Relaxed structures from a DFT study of the aqueous equilibrium [Pt(H2O)4]²⁺ + C3H4N2 ⇌ [Pt(C3H4N2)(H2O)3]²⁺ + H2O; ligand, in any protonation state: pyrazole

They can include metastable forms and fragments. Learned potentials proposed many of the starting structures.

A dissolved species (3 C, 10 H, 2 N, 3 O and 1 Pt atoms, charge +2, singlet), relaxed in B3LYP-D4 in a continuum of water:
19
pbc="F F F"
Pt -0.86 0.002 -0.789
C 2.04 -0.507 2.097
C 2.347 0.816 1.796
C 1.437 1.19 0.797
N 0.631 0.152 0.518
N 1.009 -0.868 1.311
H 2.472 -1.212 2.804
H 3.127 1.429 2.238
H 1.321 2.133 0.27
O -2.419 -0.101 -2.154
O -0.437 -1.987 -0.996
O -1.249 1.996 -0.577
H -3.21 -0.544 -1.796
H -1.229 -2.531 -1.17
H -1.917 2.315 -1.214
H 0.532 -1.768 1.26
H -2.188 -0.579 -2.972
H -1.588 2.222 0.309
H 0.18 -2.157 -1.732

A dissolved species (3 C, 10 H, 2 N, 3 O and 1 Pt atoms, charge +2, singlet), relaxed in B3LYP-D4 in a continuum of water:
19
pbc="F F F"
Pt -0.209 -0.447 -1.05
C 0.479 1.839 2.313
C 0.471 0.607 2.959
C 0.24 -0.339 1.95
N 0.119 0.289 0.769
N 0.266 1.607 1.004
H 0.62 2.853 2.681
H 0.61 0.417 4.02
H 0.154 -1.421 2.009
O -0.967 1.366 -1.614
O -0.554 -1.168 -2.965
O 0.56 -2.248 -0.464
H -1.326 -1.761 -3.015
H 1.532 -2.223 -0.382
H -0.817 1.556 -2.559
H 0.197 2.279 0.241
H 0.359 -2.964 -1.096
H 0.197 -1.672 -3.331
H -1.93 1.43 -1.471

A dissolved species with 12 outer waters (3 C, 34 H, 2 N, 15 O and 1 Pt atoms, charge +2, singlet), relaxed in B3LYP-D4 in a continuum of water:
55
pbc="F F F"
Pt 1.267 0.426 1.372
C 3.865 -0.799 4.332
C 3.53 0.413 4.926
C 2.616 1.016 4.047
N 2.416 0.213 2.991
N 3.178 -0.881 3.177
H 4.533 -1.601 4.64
H 3.896 0.809 5.869
H 2.1 1.969 4.115
O 0.092 0.694 -0.298
O 1.935 -1.395 0.749
O 0.607 2.222 2.074
H -0.888 0.525 -0.13
H 1.187 -2.08 0.725
H 0.939 2.99 1.511
H 3.166 -1.616 2.469
H 0.34 0.155 -1.117
H -0.401 2.249 2.071
H 2.374 -1.374 -0.162
O -0.216 1.757 -3.87
H 0.127 2.195 -4.664
H -0.127 2.406 -3.131
O 3 -1.391 -1.635
H 3.692 -0.721 -1.749
H 2.213 -1.047 -2.126
O -4.407 -4.003 0.217
H -4.728 -4.495 -0.556
H -5.185 -3.518 0.534
O -2.459 0.273 0.129
H -2.5 -0.72 0.031
H -2.996 0.632 -0.594
O -1.677 -1.946 -2.943
H -1.786 -2.621 -3.629
H -2.129 -1.128 -3.284
O -2.017 2.195 2.064
H -2.272 1.449 1.475
H -2.384 1.977 2.934
O -2.658 0.437 -3.786
H -3.211 0.882 -3.126
H -1.835 0.979 -3.839
O 0.041 -3.163 0.815
H 0.293 -3.993 0.384
H -0.816 -2.892 0.389
O -0.052 3.192 -1.514
H -0.937 3.555 -1.353
H -0.036 2.336 -1.025
O 0.629 -0.509 -2.564
H 0.445 0.258 -3.157
H -0.106 -1.147 -2.732
O 1.429 4.231 0.582
H 0.991 3.991 -0.269
H 2.381 4.197 0.399
O -2.275 -2.346 -0.315
H -3.052 -2.936 -0.164
H -2.133 -2.303 -1.293
